Relaxed structures: Im-3m Mo(111) on P63/mmc Cr2AlC(0001)

3 cells of Mo(111) on 7 of Cr2AlC(0001), with [1-21] along [5-4-10]; the film is strained by −3.1% and −3.1% in the plane and +2.9% along its normal. The learned potential PET-MAD placed the film on the substrate, for up to three pairs of terminations. DFT then relaxed up to 6 Å on each side of the interface, with the rest of the substrate held and the rest of the film rigid, and the same atoms of each slab alone.

The interface (Al14C14Cr28Mo39), relaxed in r2SCAN+rVV10:
95
Lattice="-1.4121 7.3376 0 -5.6485 -4.8917 0 0 0 38.4" pbc="T T F"
Al -5.653 -3.255 7.539
Al -4.241 -0.809 7.539
Al -1.417 -0.809 7.539
Al -5.653 1.637 7.539
Al -2.829 1.637 7.539
Al -4.241 4.082 7.539
Al -1.417 4.082 7.539
Cr -5.649 -1.628 9.715
Cr -2.824 -1.628 9.715
Cr -4.237 0.818 9.715
Cr -1.412 0.818 9.715
Cr -5.649 3.264 9.715
Cr -2.824 3.264 9.715
Cr -1.412 5.71 9.715
C -4.236 -2.442 10.773
C -5.649 0.004 10.773
C -2.824 0.004 10.773
C 0 0.004 10.773
C -4.236 2.45 10.773
C -1.412 2.45 10.773
C -2.824 4.895 10.773
Cr -5.647 -3.259 11.854
Cr -4.235 -0.813 11.854
Cr -1.411 -0.813 11.854
Cr -5.647 1.633 11.854
Cr -2.823 1.633 11.854
Cr -4.235 4.079 11.854
Cr -1.411 4.079 11.854
Al -5.612 -1.638 13.93
Al -2.809 -1.62 13.934
Al -4.236 0.804 13.933
Al -1.423 0.828 13.934
Al -2.85 3.241 13.93
Al -5.646 3.265 13.926
Al -1.418 5.747 13.93
Cr -1.411 4.078 15.905
Cr -5.639 -3.283 16.034
Cr -5.63 1.653 16.034
Cr -4.26 4.084 16.034
Cr -4.18 -0.816 16.056
Cr -1.435 -0.763 16.055
Cr -2.852 1.587 16.055
C -5.615 -0.004 17.012
C -1.431 2.425 17.012
C -2.833 4.924 17.012
C -5.639 -4.877 17.13
C -4.228 -2.456 17.128
C -4.249 2.449 17.129
C -2.822 0.002 17.247
Cr -5.707 -1.596 18.034
Cr -2.764 3.3 18.034
Cr -1.409 5.638 18.032
Cr -5.648 3.265 18.227
Cr -2.789 -1.658 18.261
Cr -4.276 0.805 18.262
Cr -1.401 0.863 18.262
Mo -4.672 -1.655 20.105
Mo -3.318 2.428 20.106
Mo -1.871 6.554 20.106
Mo -1.405 4.074 20.652
Mo -2.817 -0.003 20.811
Mo -5.641 3.258 20.884
Mo -5.186 0.793 21.769
Mo -0.94 1.65 21.77
Mo -3.732 4.885 21.769
Mo -4.707 -1.63 22.737
Mo -3.276 2.449 22.738
Mo -1.871 6.508 22.737
Mo -2.814 -0.004 23.635
Mo -1.401 4.073 23.63
Mo -5.637 3.257 23.66
Mo -5.163 0.811 24.591
Mo -0.931 1.623 24.589
Mo -3.756 4.89 24.589
Mo -4.696 -1.634 25.515
Mo -3.284 2.442 25.515
Mo -1.872 6.519 25.515
Mo -2.812 -0.004 26.486
Mo -5.637 3.257 26.486
Mo -1.4 4.072 26.486
Mo -5.167 0.81 27.398
Mo -0.93 1.626 27.398
Mo -3.755 4.887 27.398
Mo -4.695 -1.637 28.333
Mo -3.283 2.439 28.333
Mo -1.87 6.516 28.333
Mo -2.812 -0.008 29.329
Mo -5.637 3.253 29.329
Mo -1.4 4.069 29.329
Mo -5.167 0.808 30.139
Mo -0.931 1.623 30.139
Mo -3.755 4.884 30.139
Mo -4.695 -1.639 30.881
Mo -3.283 2.437 30.881
Mo -1.871 6.513 30.881

The strained slab of Im-3m Mo(111) alone (Mo39), relaxed in r2SCAN+rVV10:
39
Lattice="-1.4121 7.3376 0 -5.6485 -4.8917 0 0 0 24" pbc="T T F"
Mo -4.7 -1.638 6.628
Mo -3.288 2.439 6.628
Mo -1.876 6.515 6.628
Mo -2.816 -0.008 7.387
Mo -5.64 3.253 7.387
Mo -1.404 4.069 7.387
Mo -5.17 0.808 8.166
Mo -0.934 1.623 8.166
Mo -3.758 4.885 8.166
Mo -4.697 -1.639 9.175
Mo -3.284 2.438 9.175
Mo -1.872 6.514 9.175
Mo -2.817 -0.007 10.088
Mo -5.641 3.254 10.088
Mo -1.405 4.069 10.088
Mo -5.167 0.807 11.053
Mo -0.931 1.622 11.053
Mo -3.755 4.883 11.053
Mo -4.698 -1.638 11.993
Mo -3.286 2.438 11.993
Mo -1.874 6.515 11.993
Mo -2.814 -0.008 12.965
Mo -5.639 3.253 12.965
Mo -1.402 4.068 12.965
Mo -5.168 0.806 13.877
Mo -0.932 1.622 13.877
Mo -3.756 4.883 13.877
Mo -4.697 -1.641 14.811
Mo -3.284 2.436 14.811
Mo -1.872 6.512 14.811
Mo -2.814 -0.012 15.807
Mo -5.639 3.249 15.807
Mo -1.402 4.065 15.807
Mo -5.169 0.804 16.618
Mo -0.933 1.619 16.618
Mo -3.757 4.88 16.618
Mo -4.697 -1.643 17.36
Mo -3.285 2.433 17.36
Mo -1.873 6.509 17.36

The interface (Al14C14Cr28Mo39), relaxed in r2SCAN+rVV10:
95
Lattice="-1.4121 7.3376 0 -5.6485 -4.8917 0 0 0 38.4" pbc="T T F"
Cr -5.646 -3.261 7.541
Cr -4.234 -0.815 7.541
Cr -1.41 -0.815 7.541
Cr -5.646 1.631 7.541
Cr -2.822 1.631 7.541
Cr -4.234 4.077 7.541
Cr -1.41 4.077 7.541
C -5.647 -4.89 8.552
C -4.235 -2.445 8.552
C -5.647 0.001 8.552
C -2.823 0.001 8.552
C -4.235 2.447 8.552
C -1.411 2.447 8.552
C -2.823 4.893 8.552
Cr -5.645 -1.629 9.646
Cr -2.82 -1.629 9.646
Cr -4.232 0.816 9.646
Cr -1.408 0.816 9.646
Cr -5.645 3.262 9.646
Cr -2.82 3.262 9.646
Cr -1.408 5.708 9.646
Al -5.649 -3.261 11.746
Al -4.236 -0.815 11.746
Al -1.412 -0.815 11.746
Al -5.649 1.631 11.746
Al -2.824 1.631 11.746
Al -4.236 4.076 11.746
Al -1.412 4.076 11.746
Cr -5.647 -1.622 13.818
Cr -2.817 -1.633 13.819
Cr -4.236 0.817 13.826
Cr -1.41 0.815 13.826
Cr -5.654 3.258 13.819
Cr -2.822 3.263 13.826
Cr -1.41 5.708 13.834
C -4.236 -2.446 14.871
C -5.643 0.01 14.904
C -2.824 -0.007 14.893
C -0.009 -0.001 14.905
C -1.404 2.45 14.892
C -4.242 2.45 14.893
C -2.817 4.885 14.903
Cr -5.632 -3.256 15.948
Cr -4.24 -0.832 15.947
Cr -2.823 1.631 15.944
Cr -4.247 4.09 15.947
Cr -1.433 -0.823 15.957
Cr -5.645 1.654 15.958
Cr -1.393 4.061 15.955
Al -1.472 0.741 17.936
Al -4.264 0.908 17.932
Al -2.732 3.25 17.926
Al -5.691 -1.65 18.079
Al -2.813 -1.587 18.082
Al -5.608 3.233 18.075
Al -1.399 5.708 18.799
Mo -4.665 -0.218 20.161
Mo -0.283 0.933 20.167
Mo -3.468 4.152 20.173
Mo -2.244 -0.745 20.819
Mo -5.137 2.32 20.817
Mo -1.03 3.293 20.826
Mo -2.809 1.624 21.817
Mo -1.395 5.7 21.823
Mo -4.218 -2.454 21.953
Mo -4.684 -0.021 22.773
Mo -0.447 0.821 22.773
Mo -3.292 4.071 22.775
Mo -2.331 -0.816 23.701
Mo -5.166 2.428 23.701
Mo -0.936 3.26 23.703
Mo -2.811 1.625 24.635
Mo -1.398 5.701 24.641
Mo -4.222 -2.454 24.662
Mo -4.693 -0.006 25.583
Mo -0.457 0.809 25.583
Mo -3.281 4.07 25.583
Mo -2.339 -0.823 26.555
Mo -5.163 2.438 26.555
Mo -0.927 3.254 26.555
Mo -4.221 -2.453 27.467
Mo -2.809 1.624 27.467
Mo -1.397 5.7 27.467
Mo -4.691 -0.008 28.402
Mo -0.454 0.807 28.402
Mo -3.279 4.068 28.402
Mo -2.336 -0.823 29.398
Mo -5.16 2.438 29.398
Mo -0.923 3.253 29.398
Mo -4.218 -2.453 30.208
Mo -2.806 1.624 30.208
Mo -1.394 5.7 30.208
Mo -4.688 -0.008 30.95
Mo -0.452 0.807 30.95
Mo -3.276 4.068 30.95
